Relaxed surfaces of CrVO4 (Cmcm)

Miller indices refer to the conventional cell with roughly a = 5.6 Å, b = 8.2 Å, c = 6.0 Å. A slab's termination, or an adsorbate's site, needn't be the most stable one. Unless it was free, the lattice is the bulk crystal's, which may come from another functional.

A (112) slab with H added as an adsorbate (Cr6HO24V6, net moment 1 μB), relaxed in r2SCAN+U with the first 12 atoms held:
37
Lattice="4.9766 0 0 -1.2576 11.0186 0 0 0 21.0888" pbc="T T F"
O 0.048 1.572 5.347
O 3.074 3.886 5.952
V 4.492 2.994 6.239
O 3.426 6.658 6.177
O -0.607 9.369 6.348
O 0.632 4.165 6.675
Cr 4.893 0.178 6.757
Cr 2.105 5.415 6.792
V -0.655 7.801 7.071
O 2.096 10.281 7.439
O 0.974 7.039 7.467
O 4.169 1.886 7.588
O 0.838 0.086 8.498
O 3.465 7.954 8.493
O 2.487 5.321 8.668
V 1.222 10.48 8.844
O 1.465 2.686 8.993
Cr 1.859 7.13 9.225
Cr -0.092 1.639 9.384
V 2.39 3.857 9.732
O 3.283 0.558 9.769
O 1.204 8.958 9.802
O 0.265 6.337 10.044
O 3.985 3.209 10.057
O 2.735 7.23 11.05
O 0.502 1.47 11.313
O 1.783 4.142 11.252
V -0.581 6.607 11.451
Cr 1.72 8.816 11.635
O 3.363 9.862 11.641
Cr 0.039 3.434 11.766
V 0.584 0.02 12.307
O 4.316 5.137 12.3
O 0.316 7.763 12.337
O 0.901 10.43 12.399
O -0.009 0.448 13.926
H 4.031 0.305 14.116

A (112) slab with H added as an adsorbate (Cr6HO24V6, net moment 1 μB), relaxed in r2SCAN+U with the first 12 atoms held:
37
Lattice="4.9766 0 0 -1.2576 11.0186 0 0 0 21.0888" pbc="T T F"
O 0.048 1.572 5.347
O 3.074 3.886 5.952
V 4.492 2.994 6.239
O 3.426 6.658 6.177
O -0.607 9.369 6.348
O 0.632 4.165 6.675
Cr 4.893 0.178 6.757
Cr 2.105 5.415 6.792
V -0.655 7.801 7.071
O 2.096 10.281 7.439
O 0.974 7.039 7.467
O 4.169 1.886 7.588
O 0.84 0.08 8.503
O 3.465 7.96 8.494
O 2.485 5.326 8.667
V 1.224 10.475 8.847
O 1.473 2.666 8.988
Cr 1.861 7.135 9.219
Cr -0.09 1.643 9.39
V 2.385 3.852 9.729
O 3.309 0.53 9.782
O 1.208 8.951 9.802
O 3.99 3.231 10.046
O 0.271 6.317 10.026
O 2.754 7.256 11.045
O 1.77 4.129 11.244
O 0.419 1.507 11.317
V -0.582 6.603 11.418
Cr 1.767 8.893 11.65
Cr 0.006 3.428 11.797
O 4.33 5.172 12.307
O 0.266 7.868 12.259
H -0.845 8.944 12.349
O 3.425 9.664 12.336
O 0.97 10.509 12.286
V 0.716 0.231 12.503
O 0.61 0.915 13.929

A (112) slab with H added as an adsorbate (Cr6HO24V6, net moment 1 μB), relaxed in r2SCAN+U with the first 12 atoms held:
37
Lattice="4.9766 0 0 -1.2576 11.0186 0 0 0 21.0888" pbc="T T F"
O 0.048 1.572 5.347
O 3.074 3.886 5.952
V 4.492 2.994 6.239
O 3.426 6.658 6.177
O -0.607 9.369 6.348
O 0.632 4.165 6.675
Cr 4.893 0.178 6.757
Cr 2.105 5.415 6.792
V -0.655 7.801 7.071
O 2.096 10.281 7.439
O 0.974 7.039 7.467
O 4.169 1.886 7.588
O 0.882 0.069 8.452
O 3.466 7.954 8.5
O 2.542 5.337 8.671
O 1.541 2.688 8.924
V 1.254 10.461 8.869
Cr -0.021 1.609 9.313
Cr 1.87 7.135 9.27
V 2.517 3.803 9.634
O 3.345 0.556 9.746
O 1.21 8.968 9.887
O 0.285 6.285 10.099
O 4.147 3.175 10.156
O 0.754 1.336 11.032
O 2.741 7.192 11.11
O 1.712 3.85 11.391
V -0.609 6.461 11.499
Cr 1.588 8.857 11.791
Cr 0.021 3.02 11.875
H 2.036 4.576 11.948
O 3.088 10.038 11.898
O 4.25 4.896 12.247
V 0.462 0.208 12.361
O 0.282 7.584 12.412
O 0.643 10.349 12.651
O -0.094 1.562 13.3

A (112) slab with H added as an adsorbate (Cr6HO24V6, net moment 1 μB), relaxed in r2SCAN+U with the first 12 atoms held:
37
Lattice="4.9766 0 0 -1.2576 11.0186 0 0 0 21.0888" pbc="T T F"
O 0.048 1.572 5.347
O 3.074 3.886 5.952
V 4.492 2.994 6.239
O 3.426 6.658 6.177
O -0.607 9.369 6.348
O 0.632 4.165 6.675
Cr 4.893 0.178 6.757
Cr 2.105 5.415 6.792
V -0.655 7.801 7.071
O 2.096 10.281 7.439
O 0.974 7.039 7.467
O 4.169 1.886 7.588
O 0.887 0.066 8.45
O 3.459 7.952 8.496
O 2.539 5.34 8.669
O 1.571 2.662 8.903
V 1.26 10.463 8.87
Cr -0.002 1.61 9.312
Cr 1.861 7.141 9.277
V 2.526 3.805 9.608
O 3.361 0.552 9.743
O 1.202 8.968 9.89
O 0.256 6.301 10.1
O 4.159 3.167 10.159
O 0.798 1.336 11.028
O 2.739 7.218 11.112
O 1.711 3.98 11.312
V -0.632 6.454 11.502
Cr 1.572 8.853 11.795
Cr 0.067 3.036 11.865
O 3.055 10.065 11.893
H 2.37 4.282 11.973
O 4.185 4.868 12.24
V 0.444 0.22 12.352
O 0.269 7.57 12.414
O 0.606 10.34 12.663
O -0.13 1.6 13.259

A (112) slab with H added as an adsorbate (Cr6HO24V6, net moment 1 μB), relaxed in r2SCAN+U with the first 12 atoms held:
37
Lattice="4.9766 0 0 -1.2576 11.0186 0 0 0 21.0888" pbc="T T F"
O 0.048 1.572 5.347
O 3.074 3.886 5.952
V 4.492 2.994 6.239
O 3.426 6.658 6.177
O -0.607 9.369 6.348
O 0.632 4.165 6.675
Cr 4.893 0.178 6.757
Cr 2.105 5.415 6.792
V -0.655 7.801 7.071
O 2.096 10.281 7.439
O 0.974 7.039 7.467
O 4.169 1.886 7.588
O 0.874 0.087 8.476
O 3.464 7.945 8.495
O 2.476 5.304 8.69
O 1.58 2.688 8.885
V 1.256 10.479 8.869
Cr -0.026 1.631 9.33
Cr 1.857 7.148 9.269
V 2.422 3.83 9.709
O 3.345 0.57 9.757
O 1.231 8.978 9.857
O 4.07 3.257 10.076
O 0.263 6.346 10.075
O 0.608 1.481 11.105
O 2.749 7.239 11.09
O 1.634 4.031 11.179
V -0.594 6.532 11.494
Cr 1.694 8.857 11.746
Cr 0.036 3.224 11.782
O 3.211 9.943 12.002
O 4.303 4.979 12.261
V 0.567 0.166 12.405
O 0.297 7.66 12.389
O 0.813 10.437 12.526
O 0.118 1.962 13.362
H -0.117 2.111 14.28

A (112) slab with H added as an adsorbate (Cr6HO24V6, net moment 1 μB), relaxed in r2SCAN+U with the first 12 atoms held:
37
Lattice="4.9766 0 0 -1.2576 11.0186 0 0 0 21.0888" pbc="T T F"
O 0.048 1.572 5.347
O 3.074 3.886 5.952
V 4.492 2.994 6.239
O 3.426 6.658 6.177
O -0.607 9.369 6.348
O 0.632 4.165 6.675
Cr 4.893 0.178 6.757
Cr 2.105 5.415 6.792
V -0.655 7.801 7.071
O 2.096 10.281 7.439
O 0.974 7.039 7.467
O 4.169 1.886 7.588
O 0.836 0.086 8.499
O 3.466 7.953 8.493
O 2.484 5.321 8.668
V 1.22 10.478 8.844
O 1.461 2.687 8.997
Cr 1.86 7.13 9.225
Cr -0.098 1.642 9.386
V 2.384 3.86 9.735
O 3.278 0.561 9.764
O 1.21 8.955 9.797
O 0.27 6.335 10.049
O 3.981 3.218 10.053
O 2.741 7.229 11.049
O 0.474 1.486 11.322
O 1.779 4.141 11.258
V -0.575 6.613 11.455
Cr 1.734 8.817 11.632
O 3.353 9.866 11.67
Cr 0.031 3.444 11.769
V 0.592 0.036 12.312
O 4.318 5.148 12.313
O 0.319 7.77 12.342
O 0.887 10.446 12.314
O 0.103 0.468 13.977
H 0.747 0.357 14.685

A (112) slab with H added as an adsorbate (Cr6HO24V6, net moment 1 μB), relaxed in r2SCAN+U with the first 12 atoms held:
37
Lattice="4.9766 0 0 -1.2576 11.0186 0 0 0 21.0888" pbc="T T F"
O 0.048 1.572 5.347
O 3.074 3.886 5.952
V 4.492 2.994 6.239
O 3.426 6.658 6.177
O -0.607 9.369 6.348
O 0.632 4.165 6.675
Cr 4.893 0.178 6.757
Cr 2.105 5.415 6.792
V -0.655 7.801 7.071
O 2.096 10.281 7.439
O 0.974 7.039 7.467
O 4.169 1.886 7.588
O 0.838 0.086 8.497
O 3.465 7.954 8.492
O 2.487 5.321 8.668
V 1.221 10.479 8.844
O 1.465 2.685 8.991
Cr 1.858 7.13 9.225
Cr -0.091 1.639 9.384
V 2.39 3.856 9.729
O 3.28 0.558 9.768
O 1.203 8.956 9.801
O 0.265 6.335 10.041
O 3.985 3.209 10.056
O 2.735 7.225 11.049
O 1.782 4.138 11.249
O 0.504 1.469 11.312
V -0.58 6.604 11.448
Cr 1.723 8.816 11.634
O 3.372 9.854 11.593
Cr 0.04 3.431 11.766
V 0.579 0.006 12.289
O 4.318 5.133 12.296
O 0.317 7.759 12.334
O 0.902 10.425 12.414
O 4.901 0.398 13.892
H 3.951 0.248 13.999

A (112) slab with H added as an adsorbate (Cr6HO24V6, net moment 1 μB), relaxed in r2SCAN+U with the first 12 atoms held:
37
Lattice="4.9766 0 0 -1.2576 11.0186 0 0 0 21.0888" pbc="T T F"
O 0.048 1.572 5.347
O 3.074 3.886 5.952
V 4.492 2.994 6.239
O 3.426 6.658 6.177
O -0.607 9.369 6.348
O 0.632 4.165 6.675
Cr 4.893 0.178 6.757
Cr 2.105 5.415 6.792
V -0.655 7.801 7.071
O 2.096 10.281 7.439
O 0.974 7.039 7.467
O 4.169 1.886 7.588
O 0.844 0.083 8.496
O 3.466 7.956 8.493
O 2.49 5.324 8.665
V 1.226 10.477 8.85
O 1.471 2.685 8.976
Cr 1.86 7.129 9.221
Cr -0.082 1.642 9.377
V 2.394 3.854 9.723
O 3.28 0.561 9.774
O 1.215 8.961 9.824
O 3.991 3.213 10.05
O 0.274 6.323 10.037
O 2.741 7.209 11.044
O 1.778 4.128 11.24
O 0.518 1.487 11.295
V -0.566 6.593 11.447
O 3.387 9.827 11.538
Cr 1.771 8.777 11.649
Cr 0.034 3.423 11.771
V 0.478 0.05 12.312
O 4.326 5.13 12.302
O 0.331 7.746 12.33
O 0.945 10.38 12.608
H 1.622 10.89 13.098
O 4.642 0.448 13.644
